Relaxed structures from a DFT study of a free-standing (111) film of 5 cation layers cut from rhombohedral (R3) HfO2; indexed on a 5.1 × 5.1 × 5.1 Å cell, with 1 × (F⁻ added on the positive face and O replaced by F on the negative face) per 44 Å² cell

They can include metastable forms, forms that only their symmetry keeps from distorting, and reference structures, such as a clean host or a free molecule. Many lattices were held, and may come from another functional. Learned potentials proposed many of the starting structures, and made any amorphous part.

A film (2 F, 20 Hf and 39 O atoms), relaxed in r2SCAN+rVV10:
61
Lattice="7.1319 0 0 3.5659 6.1764 0 0 0 28.8" pbc="T T F"
F 7.801 5.489 6.993
O 5.406 3.579 7.345
O 8.805 2.996 7.504
O 3.67 5.924 7.553
O 3.648 1.615 8.019
Hf 3.549 3.814 8.064
Hf 5.391 0.613 8.293
Hf 1.641 1.042 8.336
Hf 7.103 3.954 8.307
O 6.894 1.906 8.852
O 8.967 4.962 9.132
O 5.984 5.532 9.183
O 4.076 3.553 9.977
O 1.821 1.679 10.288
O 5.087 1.021 10.363
O 7.185 3.832 10.503
O 3.619 5.95 10.96
Hf 6.963 1.824 11.089
Hf 5.338 4.872 11.137
Hf 8.727 5.165 11.207
Hf 3.518 2.047 11.354
O 6.895 6.107 11.915
O 5.426 2.943 12.044
O 2.255 3.519 12.157
O 7.534 1.672 13.069
O 9.119 5.941 13.106
O 4.852 5.066 13.22
O 3.632 2.007 13.461
O 7.237 4.144 14.043
Hf 3.803 0.034 14.173
Hf 1.753 2.882 14.153
Hf 5.205 3.277 14.159
Hf 0.029 0.047 14.341
O 1.963 0.868 14.853
O 3.257 4.144 15.005
O 5.445 1.213 15.094
O 5.566 3.829 16.068
O 8.301 2.78 16.207
O 7.239 5.898 16.317
O 0.14 0.087 16.485
Hf 2.024 0.972 17.011
O 3.738 2.155 17.031
Hf 5.353 0.811 17.221
Hf 3.813 4.173 17.186
Hf 7.182 4.03 17.342
O 9.085 4.924 17.76
O 5.406 5.241 18.115
O 6.457 2.231 18.161
O 1.849 1.741 18.864
O 4.577 0.601 19.169
O 3.607 3.817 19.324
O 7.231 4.202 19.472
Hf 7.279 2.103 20.109
Hf 5.325 4.88 20.146
Hf 9.071 4.975 20.077
O 0.056 0.052 20.203
Hf 3.438 1.862 20.3
O 5.413 2.85 20.854
O 1.762 3.019 21.026
O 2.6 0.226 21.062
F 8.709 5.743 21.807

A film (2 F, 20 Hf and 39 O atoms), relaxed in r2SCAN+rVV10:
61
Lattice="7.1319 0 0 3.5659 6.1764 0 0 0 29.3" pbc="T T F"
F 7.265 3.94 6.982
O 6.971 0.037 8.053
O 3.488 0.257 8.225
O 2.292 2.777 8.243
O 5.052 2.97 8.303
Hf 1.592 1.039 8.808
Hf 5.259 1.013 8.779
Hf 6.911 4.18 8.847
Hf 3.484 4.22 8.877
O 5.265 5.242 9.463
O 7.098 2.172 9.593
O 8.774 4.957 9.623
O 4.677 1.082 10.679
O 1.939 1.175 10.899
O 3.837 3.807 10.866
O 6.824 4.2 11.123
O 6.865 0.124 11.596
Hf 8.62 5.342 11.72
Hf 5.176 5.357 11.653
Hf 7.179 2.19 11.765
Hf 3.502 2.141 11.995
O 8.868 3.341 12.342
O 3.402 0.044 12.67
O 5.43 2.507 12.76
O 4.602 4.941 13.541
O 7.76 1.639 13.765
O 9.08 5.337 13.895
O 3.334 2.141 14.104
Hf 8.808 3.323 14.609
O 6.932 4.21 14.598
Hf 5.145 3.27 14.726
Hf 3.74 0.108 14.788
Hf 0.043 0.045 14.903
O 5.453 1.272 15.315
O 1.96 0.292 15.722
O 3.46 4.141 15.654
O 8.248 2.815 16.488
O 7.885 5.716 16.738
O 5.607 3.26 16.878
O 7.01 0.05 17.061
O 3.466 2.102 17.507
Hf 5.363 1.234 17.557
Hf 1.697 1.15 17.689
Hf 3.846 4.193 17.767
Hf 7.271 4.131 17.851
O 5.559 5.352 18.31
O 7.134 2.034 18.625
O 9.185 4.37 18.695
O 4.795 0.684 19.39
O 4.416 3.591 19.692
O 2.123 1.165 19.855
O 7.1 4.106 19.995
Hf 8.897 5.186 20.629
Hf 5.519 5.319 20.598
Hf 7.475 2.119 20.662
O 3.585 6.14 20.691
Hf 3.896 1.992 20.84
O 2.049 3.21 21.389
O 5.74 2.074 21.589
O 7.299 6.132 21.551
F 5.004 4.608 22.318
